Relaxed structures: I4/mmm ZrAl3(001) on Fddd TiSi2(001)

6 cells of ZrAl3(001) on 5 of TiSi2(001), with [100] along [010]; the film is strained by +3.0% and −0.3% in the plane and −0.6% along its normal. The learned potential PET-MAD placed the film on the substrate, for up to three pairs of terminations. DFT then relaxed up to 6 Å on each side of the interface, with the rest of the substrate held and the rest of the film rigid, and the same atoms of each slab alone.

The interface (72 Al, 60 Si, 30 Ti and 24 Zr atoms), relaxed in r2SCAN+rVV10:
186
Lattice="7.1139 4.1312 0 -9.5546 8.2623 0 0 0 40.96" pbc="T T F"
Ti -2.403 4.13 6.634
Ti 2.353 4.13 6.634
Ti 7.11 4.13 6.634
Ti -4.802 8.261 6.634
Ti -0.046 8.261 6.634
Si 2.381 1.488 6.656
Si -0.024 2.642 6.658
Si -4.774 5.619 6.656
Si -0.018 5.619 6.656
Si 4.739 5.619 6.656
Si -7.18 6.773 6.658
Si -2.423 6.773 6.658
Si 2.334 6.773 6.658
Si -2.417 9.75 6.656
Si -4.822 10.904 6.658
Ti -0.022 4.131 8.737
Ti 4.735 4.131 8.737
Ti -7.177 8.262 8.737
Ti -2.421 8.262 8.737
Ti 2.336 8.262 8.737
Si 0.021 1.376 8.764
Si -2.422 2.752 8.763
Si 2.334 2.752 8.763
Si -2.378 5.507 8.764
Si 2.378 5.507 8.764
Si -4.821 6.883 8.763
Si -0.065 6.883 8.763
Si -4.777 9.638 8.764
Si -0.021 9.638 8.764
Si -2.464 11.014 8.763
Ti -1.2 2.065 10.872
Ti 3.556 2.065 10.872
Si -3.562 3.47 10.869
Si 1.195 3.47 10.869
Si 5.951 3.47 10.869
Si -1.241 4.792 10.869
Si 3.515 4.792 10.869
Ti -3.599 6.196 10.872
Ti 1.157 6.197 10.872
Si -5.961 7.601 10.869
Si -1.204 7.601 10.869
Si -8.396 8.923 10.869
Si -3.64 8.923 10.869
Si 1.116 8.923 10.869
Ti -1.242 10.328 10.872
Ti 1.182 2.066 12.999
Si -1.18 3.459 13.002
Si 3.58 3.455 13.008
Si -3.603 4.796 12.981
Si 1.135 4.807 13.008
Si 5.895 4.803 13.001
Ti -5.977 6.197 12.97
Ti -1.216 6.196 12.993
Ti 3.533 6.196 12.999
Si -8.351 7.597 12.98
Si -3.574 7.582 12.993
Si 1.189 7.584 12.985
Si -6.029 8.941 12.985
Si -1.266 8.942 12.993
Ti -3.624 10.329 12.992
Si -0.054 2.747 15.131
Ti 2.358 4.132 15.12
Ti -2.409 4.156 15.129
Si -4.767 5.489 15.083
Si 4.77 5.517 15.131
Si -7.185 6.908 15.083
Si -2.449 6.874 15.128
Ti -0.045 8.223 15.074
Ti -4.793 8.304 15.074
Si -2.389 9.653 15.127
Ti -2.429 12.37 15.127
Si 2.4 1.404 15.162
Si 0.003 5.544 15.155
Si 2.316 6.861 15.162
Si -4.841 10.983 15.154
Si -4.842 6.862 17.068
Si 0.006 9.666 17.067
Ti -2.417 8.265 17.227
Si -0.019 1.444 17.268
Si -2.374 2.686 17.272
Si 2.252 2.767 17.268
Ti 4.807 4.075 17.264
Ti -4.791 4.166 17.309
Ti -0.088 4.189 17.264
Si 2.466 5.497 17.267
Ti -7.158 8.231 17.309
Si -2.53 5.557 17.418
Si -0.019 6.989 17.37
Si -4.816 9.538 17.372
Si -2.304 10.974 17.418
Al -1.421 6.595 19.514
Al -3.413 9.94 19.514
Zr 3.425 2.353 19.612
Al 0.609 3.069 19.635
Al 4.113 5.205 19.631
Zr 1.297 5.919 19.612
Zr -4.195 7.164 19.578
Zr -0.64 9.371 19.578
Zr -0.173 0.268 19.694
Zr -2.219 3.873 19.694
Al -4.993 4.47 19.942
Al -6.954 7.934 19.942
Al 1.581 1.411 21.727
Al -1.196 2.071 21.688
Al 5.128 3.446 21.705
Al 2.361 4.137 21.676
Al -0.405 4.827 21.705
Al 3.142 6.862 21.727
Al 0.333 7.593 21.731
Al -2.416 8.268 21.694
Al -5.166 8.943 21.731
Al -3.203 5.541 21.751
Al -5.973 6.202 21.773
Al -1.629 10.995 21.752
Zr -0.206 0.352 23.735
Zr 3.368 2.42 23.742
Zr -2.185 3.79 23.735
Zr 1.355 5.853 23.742
Zr -4.18 7.244 23.778
Zr -0.652 9.292 23.778
Al 0.587 3.105 23.876
Al -4.973 4.481 23.868
Al 4.136 5.168 23.876
Al -1.416 6.546 23.879
Al -6.972 7.923 23.868
Al -3.415 9.99 23.879
Al 1.583 1.381 25.98
Al -1.195 2.073 25.996
Al 5.139 3.446 25.98
Al 2.362 4.139 25.996
Al -0.417 4.823 25.98
Al -3.194 5.516 25.996
Al -5.973 6.2 25.98
Al 3.14 6.889 25.98
Al 0.363 7.581 25.996
Al -2.416 8.266 25.98
Al -5.193 8.959 25.996
Al -1.636 11.024 25.996
Al -0.197 0.351 28.111
Al 3.36 2.417 28.111
Al -2.196 3.794 28.111
Al 1.361 5.86 28.111
Al -4.195 7.237 28.111
Al -0.638 9.302 28.111
Zr 0.582 3.105 28.236
Zr -4.974 4.482 28.236
Zr 4.139 5.171 28.236
Zr -1.417 6.548 28.236
Zr -6.973 7.925 28.236
Zr -3.416 9.991 28.236
Al 1.577 1.383 30.237
Al -1.198 2.071 30.234
Al 5.134 3.449 30.237
Al 2.359 4.137 30.234
Al -0.422 4.826 30.237
Al -3.197 5.514 30.234
Al -5.978 6.203 30.237
Al 3.135 6.891 30.237
Al 0.359 7.58 30.234
Al -2.421 8.269 30.237
Al -5.197 8.957 30.234
Al -1.64 11.022 30.234
Zr 0.579 3.105 32.254
Zr -4.977 4.482 32.254
Zr 4.136 5.171 32.254
Zr -1.42 6.548 32.254
Zr -6.976 7.925 32.254
Zr -3.419 9.99 32.254
Al -0.202 0.351 32.355
Al 3.355 2.416 32.355
Al -2.201 3.793 32.355
Al 1.356 5.859 32.355
Al -4.2 7.236 32.355
Al -0.643 9.302 32.355
Al 1.579 1.387 34.438
Al -1.198 2.071 34.426
Al 5.136 3.452 34.438
Al 2.359 4.137 34.426
Al -0.42 4.829 34.438
Al -3.197 5.514 34.426
Al -5.976 6.206 34.438
Al 3.137 6.895 34.438
Al 0.36 7.58 34.426
Al -2.419 8.272 34.438
Al -5.197 8.957 34.426
Al -1.64 11.022 34.426

The strained slab of I4/mmm ZrAl3(001) alone (72 Al and 24 Zr atoms), relaxed in r2SCAN+rVV10:
96
Lattice="7.1139 4.1312 0 -9.5546 8.2623 0 0 0 28" pbc="T T F"
Al 0.587 3.107 6.573
Al -4.969 4.484 6.573
Al 4.143 5.172 6.574
Al -1.413 6.549 6.573
Al -6.97 7.926 6.573
Al -3.412 9.992 6.573
Zr -0.193 0.352 6.746
Zr 3.365 2.417 6.746
Zr -2.192 3.794 6.746
Zr 1.365 5.86 6.746
Zr -4.191 7.237 6.746
Zr -0.634 9.303 6.746
Al 1.585 1.385 8.684
Al -1.192 2.073 8.692
Al 5.142 3.451 8.684
Al 2.364 4.138 8.692
Al -0.413 4.828 8.684
Al -3.192 5.515 8.692
Al -5.97 6.205 8.684
Al 3.143 6.893 8.684
Al 0.365 7.581 8.692
Al -2.413 8.27 8.684
Al -5.191 8.958 8.692
Al -1.634 11.024 8.692
Zr -0.193 0.351 10.713
Zr 3.365 2.417 10.713
Zr -2.192 3.794 10.713
Zr 1.365 5.859 10.713
Zr -4.191 7.236 10.713
Zr -0.634 9.302 10.713
Al 0.587 3.105 10.838
Al -4.97 4.482 10.838
Al 4.143 5.171 10.838
Al -1.413 6.548 10.838
Al -6.969 7.925 10.838
Al -3.412 9.99 10.838
Al 1.586 1.38 12.955
Al -1.191 2.073 12.971
Al 5.143 3.446 12.955
Al 2.366 4.139 12.971
Al -0.413 4.823 12.955
Al -3.19 5.516 12.971
Al -5.969 6.2 12.955
Al 3.144 6.889 12.955
Al 0.367 7.581 12.971
Al -2.412 8.266 12.955
Al -5.189 8.958 12.971
Al -1.632 11.024 12.971
Al -0.193 0.351 15.085
Al 3.364 2.417 15.085
Al -2.192 3.794 15.085
Al 1.365 5.86 15.085
Al -4.191 7.237 15.085
Al -0.634 9.302 15.085
Zr 0.586 3.105 15.211
Zr -4.97 4.482 15.211
Zr 4.143 5.171 15.211
Zr -1.413 6.548 15.211
Zr -6.969 7.925 15.211
Zr -3.412 9.991 15.211
Al 1.581 1.383 17.212
Al -1.194 2.071 17.208
Al 5.138 3.449 17.212
Al 2.363 4.137 17.208
Al -0.418 4.826 17.212
Al -3.194 5.514 17.208
Al -5.974 6.203 17.212
Al 3.139 6.891 17.212
Al 0.363 7.58 17.208
Al -2.417 8.268 17.212
Al -5.193 8.957 17.208
Al -1.636 11.022 17.208
Zr 0.583 3.105 19.228
Zr -4.973 4.482 19.228
Zr 4.14 5.171 19.228
Zr -1.416 6.548 19.228
Zr -6.972 7.925 19.228
Zr -3.415 9.99 19.228
Al -0.198 0.351 19.33
Al 3.359 2.416 19.33
Al -2.197 3.793 19.33
Al 1.36 5.859 19.33
Al -4.196 7.236 19.33
Al -0.639 9.302 19.33
Al 1.583 1.387 21.413
Al -1.194 2.071 21.401
Al 5.141 3.452 21.413
Al 2.363 4.137 21.401
Al -0.416 4.829 21.413
Al -3.193 5.514 21.401
Al -5.972 6.206 21.413
Al 3.141 6.895 21.413
Al 0.364 7.579 21.401
Al -2.415 8.272 21.413
Al -5.192 8.956 21.401
Al -1.636 11.022 21.401

The interface (72 Al, 60 Si, 30 Ti and 24 Zr atoms), relaxed in r2SCAN+rVV10:
186
Lattice="7.1139 4.1312 0 -9.5546 8.2623 0 0 0 40.96" pbc="T T F"
Ti -2.403 4.13 6.731
Ti 2.353 4.13 6.731
Ti 7.11 4.13 6.731
Ti -4.802 8.261 6.731
Ti -0.046 8.261 6.731
Si 2.381 1.488 6.754
Si -0.024 2.642 6.756
Si -4.774 5.619 6.754
Si -0.018 5.619 6.754
Si 4.739 5.619 6.754
Si -7.18 6.773 6.756
Si -2.423 6.773 6.756
Si 2.334 6.773 6.756
Si -2.417 9.75 6.754
Si -4.822 10.904 6.756
Ti -0.022 4.131 8.835
Ti 4.735 4.131 8.835
Ti -7.177 8.262 8.835
Ti -2.421 8.262 8.835
Ti 2.336 8.262 8.835
Si 0.021 1.376 8.862
Si -2.422 2.752 8.861
Si 2.334 2.752 8.861
Si -2.378 5.507 8.862
Si 2.378 5.507 8.862
Si -4.821 6.883 8.861
Si -0.065 6.883 8.861
Si -4.777 9.638 8.862
Si -0.021 9.638 8.862
Si -2.464 11.014 8.861
Ti -1.2 2.065 10.97
Ti 3.556 2.065 10.97
Si -3.562 3.47 10.967
Si 1.195 3.47 10.967
Si 5.951 3.47 10.967
Si -1.241 4.792 10.967
Si 3.515 4.792 10.967
Ti -3.599 6.196 10.97
Ti 1.157 6.197 10.97
Si -5.961 7.601 10.967
Si -1.204 7.601 10.967
Si -8.396 8.923 10.967
Si -3.64 8.923 10.967
Si 1.116 8.923 10.967
Ti -1.242 10.328 10.97
Ti 1.173 2.066 13.103
Si -1.162 3.461 13.106
Si 3.575 3.467 13.084
Si -3.626 4.802 13.087
Si 1.135 4.795 13.096
Si 5.891 4.793 13.089
Ti -5.981 6.211 13.092
Ti -1.217 6.187 13.097
Ti 3.536 6.205 13.07
Si -8.344 7.599 13.1
Si -3.565 7.589 13.088
Si 1.164 7.599 13.081
Si -6.029 8.934 13.094
Si -1.254 8.927 13.087
Ti -3.619 10.317 13.074
Ti -2.415 4.127 15.225
Ti 2.374 4.143 15.222
Ti 7.092 4.135 15.244
Si -4.745 5.571 15.215
Si 4.773 5.563 15.187
Si -2.436 6.838 15.241
Si 2.294 6.893 15.188
Ti -4.778 8.274 15.215
Ti -0.039 8.268 15.218
Si -2.366 9.655 15.216
Si -4.848 10.963 15.179
Si -0.03 2.727 15.305
Si 0.008 5.483 15.258
Si -7.203 6.916 15.252
Si -7.181 9.636 15.267
Si 2.419 2.739 17.311
Ti 4.653 4.102 17.251
Ti -4.858 4.236 17.334
Si 2.352 5.676 17.336
Si 0.099 6.826 17.343
Si -4.601 9.658 17.332
Si -0.202 1.321 17.447
Si -2.545 2.72 17.351
Si -2.324 5.424 17.37
Si -4.875 6.968 17.35
Ti -2.308 8.172 17.367
Si -0.137 9.729 17.355
Si -2.429 10.909 17.372
Ti 0.06 4.087 17.519
Ti -7.251 8.331 17.506
Al 1.183 2.11 19.415
Al -3.559 6.268 19.4
Al -0.825 5.69 19.475
Al -6.266 6.878 19.506
Al 0.056 8.329 19.462
Al -5.644 10.053 19.485
Al -1.475 2.787 19.575
Al 2.25 4.677 19.554
Al 2.947 7.414 19.605
Al -2.962 9.263 19.595
Al -2.021 11.866 19.609
Al 4.913 4.28 19.808
Zr 0.284 3.898 21.594
Al -2.503 4.594 21.623
Zr -5.269 5.254 21.617
Al 1.047 6.645 21.613
Zr -1.756 7.351 21.599
Al -4.521 8.022 21.619
Zr -7.27 8.729 21.601
Al -0.937 10.083 21.623
Al -0.489 1.143 21.711
Al 3.076 3.216 21.742
Zr 3.847 5.975 21.764
Zr -3.711 10.77 21.774
Al 1.284 2.179 23.707
Al -1.482 2.891 23.727
Al 2.028 4.935 23.726
Al -0.722 5.628 23.687
Al -3.503 6.311 23.692
Al -6.283 6.987 23.694
Al 2.826 7.696 23.729
Al 0.057 8.365 23.695
Al -2.704 9.047 23.73
Al -5.506 9.722 23.729
Al -1.91 11.817 23.732
Al 4.837 4.242 23.77
Zr 0.28 3.897 25.732
Zr -5.276 5.274 25.732
Zr 3.837 5.963 25.732
Zr -1.719 7.34 25.732
Zr -7.276 8.717 25.732
Zr -3.719 10.783 25.732
Al -0.499 1.143 25.855
Al 3.057 3.209 25.855
Al -2.499 4.586 25.855
Al 1.058 6.651 25.855
Al -4.498 8.028 25.855
Al -0.941 10.094 25.855
Al 1.28 2.179 27.987
Al -1.498 2.863 27.971
Al 4.837 4.244 27.987
Al 2.059 4.929 27.971
Al -0.719 5.621 27.987
Al -3.498 6.306 27.971
Al -6.275 6.998 27.987
Al 2.838 7.687 27.987
Al 0.059 8.371 27.971
Al -2.718 9.064 27.987
Al -5.497 9.748 27.971
Al -1.94 11.814 27.971
Al 0.282 3.899 30.055
Al -5.275 5.276 30.055
Al 3.838 5.965 30.055
Al -1.718 7.342 30.055
Al -7.274 8.719 30.055
Al -3.717 10.784 30.055
Zr -0.496 1.144 30.225
Zr 3.06 3.21 30.225
Zr -2.496 4.587 30.225
Zr 1.061 6.653 30.225
Zr -4.495 8.03 30.225
Zr -0.938 10.095 30.225
Al 1.279 2.18 32.233
Al -1.498 2.87 32.228
Al 4.836 4.245 32.233
Al 2.059 4.935 32.228
Al -0.72 5.622 32.233
Al -3.497 6.312 32.228
Al -6.276 6.999 32.233
Al 2.837 7.688 32.233
Al 0.06 8.378 32.228
Al -2.719 9.065 32.233
Al -5.497 9.755 32.228
Al -1.94 11.821 32.228
Zr -0.503 1.145 34.173
Zr 3.054 3.211 34.173
Zr -2.502 4.588 34.173
Zr 1.055 6.654 34.173
Zr -4.501 8.031 34.173
Zr -0.944 10.096 34.173
Al 0.275 3.904 34.358
Al -5.281 5.281 34.358
Al 3.832 5.969 34.358
Al -1.724 7.346 34.358
Al -7.28 8.723 34.358
Al -3.723 10.789 34.358

The strained slab of I4/mmm ZrAl3(001) alone (72 Al and 24 Zr atoms), relaxed in r2SCAN+rVV10:
96
Lattice="7.1139 4.1312 0 -9.5546 8.2623 0 0 0 28" pbc="T T F"
Al 1.281 2.187 6.612
Al -1.497 2.875 6.606
Al 4.838 4.252 6.612
Al 2.06 4.941 6.606
Al -0.719 5.63 6.612
Al -3.496 6.318 6.606
Al -6.275 7.007 6.612
Al 2.838 7.695 6.612
Al 0.06 8.383 6.606
Al -2.718 9.072 6.612
Al -5.496 9.761 6.606
Al -1.939 11.826 6.606
Al -0.498 1.154 8.692
Al 3.059 3.22 8.692
Zr 0.281 3.908 8.725
Al -2.497 4.597 8.692
Zr -5.275 5.285 8.725
Zr 3.838 5.974 8.726
Al 1.06 6.662 8.692
Zr -1.718 7.351 8.726
Al -4.496 8.039 8.692
Zr -7.274 8.728 8.726
Al -0.939 10.105 8.692
Zr -3.717 10.793 8.725
Al 1.281 2.187 10.778
Al -1.497 2.876 10.784
Al 4.838 4.253 10.778
Al 2.06 4.941 10.784
Al -0.718 5.63 10.778
Al -3.496 6.318 10.784
Al -6.274 7.007 10.778
Al 2.839 7.695 10.778
Al 0.061 8.384 10.784
Al -2.717 9.072 10.778
Al -5.495 9.761 10.784
Al -1.938 11.826 10.784
Zr 0.282 3.909 12.788
Zr -5.274 5.285 12.788
Zr 3.839 5.974 12.788
Zr -1.717 7.351 12.788
Zr -7.273 8.728 12.788
Zr -3.716 10.794 12.788
Al -0.497 1.154 12.912
Al 3.06 3.22 12.912
Al -2.496 4.597 12.912
Al 1.061 6.662 12.912
Al -4.495 8.039 12.912
Al -0.938 10.105 12.912
Al 1.283 2.19 15.043
Al -1.496 2.874 15.027
Al 4.84 4.255 15.043
Al 2.061 4.94 15.027
Al -0.716 5.632 15.043
Al -3.495 6.317 15.027
Al -6.272 7.009 15.043
Al 2.841 7.698 15.043
Al 0.062 8.382 15.027
Al -2.715 9.075 15.043
Al -5.494 9.759 15.027
Al -1.937 11.825 15.027
Al 0.284 3.91 17.111
Al -5.272 5.287 17.111
Al 3.841 5.976 17.111
Al -1.715 7.353 17.111
Al -7.271 8.73 17.111
Al -3.714 10.796 17.111
Zr -0.494 1.155 17.281
Zr 3.063 3.221 17.281
Zr -2.493 4.598 17.281
Zr 1.064 6.664 17.281
Zr -4.492 8.041 17.281
Zr -0.935 10.106 17.281
Al 1.282 2.191 19.289
Al -1.496 2.881 19.284
Al 4.839 4.256 19.289
Al 2.061 4.946 19.284
Al -0.717 5.633 19.289
Al -3.495 6.323 19.284
Al -6.273 7.01 19.289
Al 2.84 7.699 19.289
Al 0.062 8.389 19.284
Al -2.717 9.076 19.289
Al -5.494 9.766 19.284
Al -1.937 11.832 19.284
Zr -0.5 1.157 21.229
Zr 3.057 3.222 21.229
Zr -2.499 4.599 21.229
Zr 1.058 6.665 21.229
Zr -4.499 8.042 21.229
Zr -0.942 10.107 21.229
Al 0.278 3.915 21.414
Al -5.278 5.292 21.414
Al 3.835 5.98 21.414
Al -1.721 7.357 21.414
Al -7.277 8.734 21.414
Al -3.721 10.8 21.414
